Relaxed structures from a DFT study of C on Ge's site at the 90° Shockley partial in Ge (Fd-3m)

They can include metastable forms and reference structures, such as a clean host or a free molecule. Learned potentials proposed many of the starting structures, and made any amorphous part.

The defect in the dipole's cell (CGe575), relaxed in r2SCAN:
576
Lattice="19.6782 -19.7375 0.0104 21.9969 19.7375 -0.0297 0 0 16.0607" pbc="T T T"
Ge 20.505 -16.858 0.015
Ge 22.786 -16.018 0.013
Ge 15.733 -13.567 0.012
Ge 22.696 -13.558 0.009
Ge 18.052 -12.737 0.013
Ge 24.976 -12.691 0.007
Ge 10.987 -10.299 0.008
Ge 18.017 -10.269 0.01
Ge 24.953 -10.247 0.005
Ge 20.341 -9.447 0.008
Ge 20.373 -6.983 0.007
Ge 27.271 -6.986 -0.003
Ge 15.726 -6.159 0.001
Ge 22.698 -6.156 0.003
Ge 29.581 -6.191 0.018
Ge 8.606 -6.146 0.008
Ge 15.831 -3.689 0.001
Ge 22.803 -3.692 0.002
Ge 29.614 -3.745 0.027
Ge 3.828 -2.879 0.02
Ge 18.204 -2.876 0.001
Ge 18.521 -0.423 0.009
Ge 1.128 0.411 0.03
Ge 35.527 2.811 0.003
Ge 7.675 2.919 -0.006
Ge 21.151 2.877 0
Ge 14.359 3.021 0.015
Ge 30.618 3.585 0.036
Ge 23.497 3.711 -0.001
Ge 37.828 3.702 -0.004
Ge 16.662 3.766 0.003
Ge 30.645 6.088 0.011
Ge 16.726 6.201 0.005
Ge 23.609 6.17 0.001
Ge 32.994 6.932 -0.013
Ge 19.031 7.006 -0.005
Ge 25.95 6.974 0.002
Ge 25.978 9.442 -0.001
Ge 19.06 9.453 -0.006
Ge 14.495 10.251 0.008
Ge 28.307 10.259 0.008
Ge 21.32 12.727 -0.016
Ge 28.284 12.737 -0.006
Ge 16.734 13.497 -0.021
Ge 23.622 13.559 -0.014
Ge 23.525 16.019 -0.014
Ge 3.495 -0.415 0.081
Ge 7.95 0.45 0.071
Ge 14.445 12.682 0.053
Ge 31.927 -2.989 0.155
Ge 13.925 0.643 0.274
Ge 32.488 -0.647 0.684
Ge 11.605 0.65 1.304
Ge 34.8 -0.64 1.724
Ge 11.045 3.003 1.841
Ge 12.192 -6.084 1.943
Ge 12.23 -3.578 1.875
Ge 24.338 0.416 1.938
Ge 8.721 7.071 1.937
Ge 17.046 -16.867 2.021
Ge 19.339 -16.02 2.023
Ge 19.233 -13.56 2.017
Ge 26.128 -13.524 1.998
Ge 14.5 -12.797 2.018
Ge 21.536 -12.731 2.014
Ge 14.486 -10.299 2.01
Ge 21.503 -10.272 2.011
Ge 28.396 -10.244 1.982
Ge 16.83 -9.463 2.019
Ge 30.718 -9.495 2.001
Ge 9.83 -9.439 2.025
Ge 23.807 -9.434 2.012
Ge 30.694 -7.076 2.009
Ge 16.87 -6.983 2.021
Ge 23.834 -6.98 2.01
Ge 9.837 -6.928 2.012
Ge 19.217 -6.167 2.017
Ge 26.143 -6.154 2.003
Ge 5.033 -3.689 2.034
Ge 19.325 -3.699 2.02
Ge 26.232 -3.696 2.005
Ge 35.233 -3.029 2.008
Ge 21.675 -2.869 2.009
Ge 28.55 -2.907 2.042
Ge 7.354 -2.827 2.043
Ge 14.676 -2.816 1.987
Ge 21.966 -0.413 1.99
Ge 28.805 -0.445 1.959
Ge 17.491 0.425 2.039
Ge 39.368 0.401 1.985
Ge 4.266 2.887 2.014
Ge 17.719 2.882 2.015
Ge 24.656 2.868 1.994
Ge 34.172 3.525 1.999
Ge 27.052 3.647 1.989
Ge 20.04 3.708 2.01
Ge 6.511 3.771 1.98
Ge 13.274 3.899 1.997
Ge 34.156 6.049 1.992
Ge 27.127 6.127 1.996
Ge 20.146 6.165 2.007
Ge 13.305 6.304 2.01
Ge 29.489 6.919 2.038
Ge 15.615 7.034 2.014
Ge 22.464 6.999 2.005
Ge 29.501 9.424 2.014
Ge 15.628 9.46 2.025
Ge 22.5 9.458 2.004
Ge 17.921 10.278 2.009
Ge 24.819 10.279 2.002
Ge 17.872 12.719 2.007
Ge 24.794 12.745 2
Ge 20.16 13.541 2
Ge 27.113 13.58 2.003
Ge 20.059 15.991 1.991
Ge 22.334 16.84 1.992
Ge 22.02 19.302 2.001
Ge 32.984 -6.287 2.102
Ge 15.177 -0.384 2.085
Ge 4.669 0.435 2.088
Ge 31.708 2.762 2.113
Ge 32.965 -3.864 2.162
Ge 7.084 -0.355 2.196
Ge 31.102 0.352 2.414
Ge 11.74 -0.357 3.609
Ge 35.767 0.341 3.828
Ge 11.127 -2.766 3.91
Ge 38.184 -0.46 3.941
Ge 27.664 0.386 3.94
Ge 9.889 3.856 3.862
Ge 9.877 6.28 3.921
Ge 20.514 -16.853 4.03
Ge 22.792 -16.01 4.031
Ge 15.725 -13.587 4.019
Ge 22.692 -13.558 4.022
Ge 18.046 -12.751 4.022
Ge 24.98 -12.726 4.016
Ge 10.985 -10.306 4.036
Ge 18.017 -10.283 4.02
Ge 24.945 -10.281 4.013
Ge 20.34 -9.457 4.018
Ge 27.239 -9.46 3.994
Ge 13.319 -9.431 4.014
Ge 20.375 -6.994 4.018
Ge 27.237 -7.031 4.007
Ge 13.343 -6.925 3.987
Ge 29.55 -6.306 4.011
Ge 22.696 -6.159 4.017
Ge 8.676 -6.058 4.031
Ge 15.708 -6.131 4.028
Ge 29.573 -3.9 4.024
Ge 36.343 -3.782 4.046
Ge 22.8 -3.7 4.014
Ge 15.785 -3.648 4.035
Ge 8.667 -3.536 4.024
Ge 3.799 -2.889 4.031
Ge 18.181 -2.861 4.03
Ge 25.12 -2.866 4.014
Ge 3.476 -0.425 4.037
Ge 25.343 -0.403 3.995
Ge 1.149 0.421 4.011
Ge 20.873 0.422 4.034
Ge 28.159 2.816 4.039
Ge 35.489 2.815 3.979
Ge 14.295 2.909 3.982
Ge 21.164 2.877 4.015
Ge 7.623 3.018 4.015
Ge 16.607 3.712 4.018
Ge 23.511 3.708 4.003
Ge 37.81 3.679 3.987
Ge 16.703 6.165 4.021
Ge 23.621 6.172 4.003
Ge 32.993 6.921 4.012
Ge 19.013 6.983 4.016
Ge 25.966 6.98 4
Ge 12.166 7.073 4.015
Ge 19.051 9.433 4.018
Ge 12.179 9.491 4.029
Ge 25.997 9.458 4.002
Ge 28.331 10.293 4.014
Ge 21.311 12.715 4.016
Ge 28.331 12.79 4.006
Ge 16.732 13.514 4.029
Ge 23.61 13.548 4.008
Ge 23.504 16.005 4
Ge 18.916 16.817 4.011
Ge 18.5 -0.407 4.087
Ge 14.034 0.447 4.064
Ge 30.639 6.08 4.082
Ge 14.502 10.241 4.055
Ge 21.35 10.263 4.057
Ge 14.461 12.661 4.079
Ge 31.805 -3.007 4.181
Ge 30.605 3.574 4.151
Ge 8.05 0.629 4.301
Ge 31.239 -0.654 4.718
Ge 10.359 0.64 5.344
Ge 28.918 -0.643 5.749
Ge 39.352 0.405 5.942
Ge 10.924 2.983 5.871
Ge 17.018 -16.868 6.031
Ge 19.32 -16.03 6.035
Ge 19.223 -13.569 6.034
Ge 26.124 -13.51 6.039
Ge 14.55 -12.745 6.027
Ge 21.528 -12.741 6.032
Ge 14.52 -10.265 6.014
Ge 21.493 -10.283 6.029
Ge 28.39 -10.255 5.998
Ge 23.798 -9.454 6.02
Ge 30.692 -9.46 6.035
Ge 9.804 -9.448 6.05
Ge 16.855 -9.447 6.026
Ge 16.888 -6.976 6.023
Ge 23.817 -7.006 6.024
Ge 30.683 -7.04 6.044
Ge 9.831 -6.942 6.037
Ge 19.231 -6.163 6.025
Ge 26.123 -6.198 6.016
Ge 12.183 -6.094 6.012
Ge 26.182 -3.76 6.02
Ge 5.012 -3.715 6.028
Ge 19.341 -3.699 6.025
Ge 12.215 -3.59 5.987
Ge 28.487 -3.021 6.007
Ge 21.688 -2.863 6.025
Ge 35.175 -2.927 6.029
Ge 7.313 -2.826 6.019
Ge 34.895 -0.459 5.952
Ge 21.984 -0.408 6.038
Ge 24.312 0.457 6.028
Ge 4.271 2.898 6.028
Ge 17.707 2.877 6.029
Ge 24.618 2.923 6.045
Ge 13.236 3.745 5.999
Ge 20.038 3.706 6.02
Ge 27.003 3.692 6.024
Ge 34.315 3.659 6.024
Ge 6.521 3.792 6.044
Ge 34.228 6.137 6.014
Ge 13.272 6.191 6.007
Ge 20.147 6.167 6.026
Ge 27.107 6.158 6.021
Ge 8.733 7.049 5.955
Ge 15.581 6.991 6.03
Ge 22.474 6.988 6.014
Ge 24.818 10.257 6.014
Ge 17.883 12.68 6.025
Ge 24.783 12.725 6.016
Ge 27.099 13.556 6.012
Ge 20.075 15.969 6.031
Ge 22.34 16.845 6.009
Ge 22.037 19.312 5.981
Ge 32.984 -6.27 6.088
Ge 32.957 -3.848 6.142
Ge 14.629 -2.814 6.069
Ge 6.802 -0.387 6.128
Ge 4.5 0.43 6.069
Ge 17.321 0.433 6.096
Ge 31.99 2.797 6.138
Ge 29.457 6.962 6.056
Ge 15.643 9.429 6.067
Ge 22.506 9.44 6.107
Ge 29.45 9.449 6.052
Ge 17.965 10.243 6.057
Ge 20.176 13.492 6.052
Ge 14.894 -0.345 6.204
Ge 32.616 0.384 6.433
Ge 10.225 -0.392 7.622
Ge 10.843 -2.807 7.918
Ge 27.948 0.347 7.851
Ge 36.043 0.376 7.924
Ge 9.889 3.841 7.912
Ge 20.505 -16.857 8.044
Ge 22.785 -16.017 8.043
Ge 15.734 -13.566 8.042
Ge 22.695 -13.558 8.039
Ge 18.053 -12.737 8.043
Ge 24.975 -12.691 8.037
Ge 10.996 -10.299 8.048
Ge 18.02 -10.269 8.039
Ge 24.95 -10.248 8.033
Ge 13.336 -9.456 8.024
Ge 20.343 -9.447 8.037
Ge 27.253 -9.429 8.007
Ge 13.373 -6.967 8.001
Ge 20.374 -6.984 8.038
Ge 27.27 -6.988 8.024
Ge 8.597 -6.152 8.043
Ge 15.728 -6.158 8.033
Ge 22.7 -6.158 8.034
Ge 29.579 -6.191 8.047
Ge 36.327 -3.802 8.012
Ge 8.518 -3.675 8.029
Ge 15.833 -3.687 8.033
Ge 22.805 -3.695 8.035
Ge 18.206 -2.872 8.033
Ge 25.136 -2.866 8.025
Ge 18.523 -0.417 8.042
Ge 25.519 -0.419 7.96
Ge 38.347 -0.444 7.984
Ge 20.856 0.434 8.024
Ge 28.206 2.815 7.987
Ge 35.527 2.815 8.033
Ge 7.673 2.913 8.027
Ge 21.153 2.891 8.037
Ge 14.361 3.021 8.048
Ge 37.828 3.704 8.025
Ge 16.664 3.768 8.034
Ge 30.645 6.086 8.045
Ge 16.722 6.201 8.038
Ge 9.866 6.264 7.965
Ge 32.994 6.932 8.02
Ge 12.165 7.037 8.008
Ge 19.024 7.009 8.035
Ge 25.945 6.977 8.027
Ge 12.166 9.458 8.015
Ge 28.271 12.729 8.03
Ge 16.727 13.501 8.018
Ge 23.614 13.563 8.024
Ge 23.519 16.022 8.017
Ge 18.9 16.824 8.015
Ge 29.613 -3.745 8.056
Ge 3.824 -2.884 8.051
Ge 3.493 -0.419 8.112
Ge 1.127 0.412 8.06
Ge 7.946 0.442 8.106
Ge 30.62 3.583 8.069
Ge 23.479 3.771 8.064
Ge 23.584 6.26 8.072
Ge 19.132 9.446 8.09
Ge 25.881 9.436 8.073
Ge 14.468 10.253 8.053
Ge 28.243 10.255 8.073
Ge 14.438 12.685 8.088
Ge 21.351 12.653 8.082
Ge 31.925 -2.987 8.183
Ge 13.925 0.644 8.305
Ge 21.511 10.159 8.306
Ge 32.486 -0.646 8.712
Ge 11.605 0.648 9.334
Ge 34.797 -0.636 9.753
Ge 12.232 -3.575 9.904
Ge 11.044 3.001 9.871
Ge 19.235 -13.558 10.048
Ge 26.125 -13.525 10.029
Ge 14.503 -12.797 10.048
Ge 21.537 -12.73 10.045
Ge 14.496 -10.299 10.04
Ge 21.504 -10.272 10.041
Ge 28.382 -10.246 10.012
Ge 16.837 -9.463 10.049
Ge 30.698 -9.494 10.032
Ge 23.808 -9.435 10.042
Ge 30.686 -7.075 10.039
Ge 23.835 -6.983 10.041
Ge 9.837 -6.929 10.042
Ge 19.219 -6.166 10.047
Ge 26.145 -6.162 10.033
Ge 12.193 -6.083 9.973
Ge 26.236 -3.707 10.035
Ge 35.225 -3.024 10.039
Ge 21.676 -2.868 10.039
Ge 14.681 -2.808 10.017
Ge 21.967 -0.411 10.02
Ge 28.808 -0.447 9.99
Ge 24.337 0.424 9.967
Ge 39.368 0.414 10.016
Ge 4.264 2.886 10.044
Ge 17.747 2.918 10.046
Ge 24.653 2.881 10.025
Ge 34.173 3.527 10.03
Ge 27.051 3.652 10.019
Ge 6.508 3.769 10.01
Ge 20.078 3.773 10.041
Ge 13.272 3.898 10.027
Ge 34.158 6.049 10.023
Ge 27.119 6.133 10.027
Ge 13.299 6.303 10.04
Ge 20.202 6.258 10.037
Ge 15.608 7.034 10.044
Ge 8.717 7.069 9.967
Ge 22.475 7.349 10.034
Ge 29.486 9.423 10.045
C 22.496 9.457 10.034
Ge 24.483 10.164 10.032
Ge 17.906 10.273 10.039
Ge 17.875 12.717 10.037
Ge 24.722 12.67 10.031
Ge 27.064 13.521 10.033
Ge 20.161 13.552 10.03
Ge 20.054 16.001 10.022
Ge 22.33 16.846 10.022
Ge 22.017 19.308 10.032
Ge 17.047 -16.858 10.052
Ge 19.341 -16.017 10.054
Ge 9.822 -9.439 10.055
Ge 16.873 -6.982 10.052
Ge 32.974 -6.283 10.133
Ge 5.002 -3.729 10.065
Ge 19.327 -3.697 10.051
Ge 7.33 -2.853 10.073
Ge 28.551 -2.909 10.072
Ge 15.187 -0.372 10.115
Ge 4.664 0.433 10.118
Ge 17.505 0.451 10.069
Ge 31.712 2.76 10.144
Ge 29.483 6.919 10.068
Ge 15.614 9.46 10.056
Ge 32.959 -3.86 10.193
Ge 7.071 -0.372 10.226
Ge 31.104 0.352 10.446
Ge 11.741 -0.358 11.637
Ge 21.504 10.15 11.759
Ge 11.123 -2.767 11.938
Ge 35.762 0.346 11.858
Ge 9.886 3.854 11.891
Ge 24.979 -12.726 12.047
Ge 24.942 -10.281 12.046
Ge 20.343 -9.458 12.05
Ge 27.235 -9.462 12.029
Ge 13.326 -9.43 12.038
Ge 20.376 -6.995 12.049
Ge 27.235 -7.034 12.04
Ge 13.346 -6.924 12.015
Ge 29.547 -6.306 12.043
Ge 22.697 -6.161 12.047
Ge 22.801 -3.703 12.043
Ge 25.123 -2.874 12.038
Ge 25.348 -0.414 12.013
Ge 38.178 -0.446 11.966
Ge 1.148 0.421 12.042
Ge 27.665 0.385 11.968
Ge 35.488 2.818 12.01
Ge 14.296 2.909 12.01
Ge 21.166 2.891 12.039
Ge 7.622 3.012 12.042
Ge 16.609 3.714 12.047
Ge 37.81 3.681 12.019
Ge 23.494 3.768 11.999
Ge 16.699 6.164 12.048
Ge 9.873 6.278 11.951
Ge 23.596 6.264 11.993
Ge 32.994 6.92 12.041
Ge 19.007 6.986 12.036
Ge 25.96 6.983 12.036
Ge 12.161 7.072 12.045
Ge 19.125 9.427 11.982
Ge 25.898 9.452 11.989
Ge 28.268 10.289 12.011
Ge 21.341 12.642 11.979
Ge 28.318 12.781 12.03
Ge 23.602 13.553 12.031
Ge 23.499 16.009 12.03
Ge 18.906 16.838 12.028
Ge 20.514 -16.852 12.062
Ge 22.792 -16.009 12.062
Ge 15.726 -13.586 12.051
Ge 22.691 -13.558 12.053
Ge 18.047 -12.751 12.053
Ge 10.994 -10.306 12.056
Ge 18.02 -10.283 12.051
Ge 8.667 -6.064 12.057
Ge 15.71 -6.128 12.056
Ge 29.572 -3.9 12.056
Ge 36.338 -3.778 12.072
Ge 15.787 -3.645 12.064
Ge 8.659 -3.541 12.051
Ge 3.794 -2.894 12.062
Ge 18.182 -2.856 12.058
Ge 3.474 -0.427 12.066
Ge 18.502 -0.4 12.115
Ge 14.035 0.447 12.093
Ge 20.874 0.432 12.059
Ge 28.162 2.817 12.065
Ge 30.639 6.078 12.11
Ge 12.16 9.491 12.053
Ge 14.475 10.243 12.072
Ge 14.455 12.664 12.105
Ge 16.725 13.517 12.052
Ge 31.802 -3.006 12.214
Ge 30.607 3.573 12.179
Ge 8.047 0.62 12.326
Ge 31.239 -0.654 12.75
Ge 10.358 0.639 13.371
Ge 28.918 -0.643 13.778
Ge 10.923 2.982 13.899
Ge 14.52 -10.265 14.043
Ge 28.39 -10.255 14.032
Ge 26.123 -6.198 14.048
Ge 12.182 -6.093 14.037
Ge 12.215 -3.589 14.013
Ge 28.487 -3.021 14.038
Ge 21.689 -2.863 14.05
Ge 7.313 -2.826 14.049
Ge 34.896 -0.459 13.982
Ge 39.352 0.405 13.971
Ge 24.312 0.458 14.03
Ge 24.619 2.923 14.028
Ge 13.235 3.744 14.027
Ge 20.038 3.706 14.048
Ge 27.003 3.693 14.047
Ge 34.228 6.137 14.044
Ge 13.272 6.19 14.035
Ge 20.147 6.167 14.044
Ge 8.733 7.049 13.987
Ge 22.473 6.989 14.047
Ge 22.505 9.441 13.955
Ge 29.451 9.45 14.038
Ge 17.965 10.242 14.012
Ge 24.817 10.257 14.045
Ge 17.882 12.679 14.038
Ge 24.783 12.725 14.034
Ge 20.176 13.492 14.006
Ge 27.099 13.556 14.04
Ge 20.075 15.969 14.018
Ge 22.34 16.845 14.038
Ge 22.037 19.312 14.012
Ge 17.018 -16.868 14.063
Ge 19.32 -16.03 14.067
Ge 19.223 -13.568 14.065
Ge 26.125 -13.51 14.068
Ge 14.55 -12.744 14.058
Ge 21.528 -12.741 14.063
Ge 21.493 -10.283 14.062
Ge 23.798 -9.455 14.054
Ge 30.692 -9.461 14.069
Ge 9.805 -9.448 14.054
Ge 16.855 -9.446 14.055
Ge 16.888 -6.976 14.052
Ge 23.817 -7.006 14.056
Ge 30.684 -7.04 14.076
Ge 9.831 -6.942 14.06
Ge 32.984 -6.27 14.118
Ge 19.231 -6.162 14.054
Ge 26.182 -3.76 14.05
Ge 5.012 -3.715 14.058
Ge 19.341 -3.699 14.052
Ge 35.175 -2.928 14.058
Ge 14.629 -2.814 14.097
Ge 21.984 -0.407 14.06
Ge 4.5 0.43 14.097
Ge 17.321 0.433 14.125
Ge 4.271 2.899 14.058
Ge 17.707 2.877 14.058
Ge 34.315 3.659 14.056
Ge 6.521 3.791 14.071
Ge 27.107 6.158 14.051
Ge 15.581 6.99 14.056
Ge 29.457 6.963 14.08
Ge 15.644 9.428 14.053
Ge 32.957 -3.848 14.173
Ge 6.803 -0.387 14.16
Ge 14.894 -0.345 14.233
Ge 31.991 2.796 14.168
Ge 32.617 0.383 14.466
Ge 10.228 -0.389 15.65
Ge 10.848 -2.803 15.946
Ge 27.945 0.348 15.879
Ge 9.892 3.844 15.941
Ge 13.329 -9.456 16.049
Ge 27.257 -9.427 16.042
Ge 13.369 -6.967 16.029
Ge 36.331 -3.807 16.038
Ge 25.133 -2.859 16.05
Ge 38.351 -0.458 16.01
Ge 25.513 -0.409 15.979
Ge 20.855 0.424 16.049
Ge 36.047 0.37 15.954
Ge 28.204 2.815 16.013
Ge 9.87 6.266 15.995
Ge 12.171 7.038 16.038
Ge 12.185 9.458 16.039
Ge 21.36 10.276 16.008
Ge 18.91 16.803 16.032
Ge 8.525 -3.669 16.058
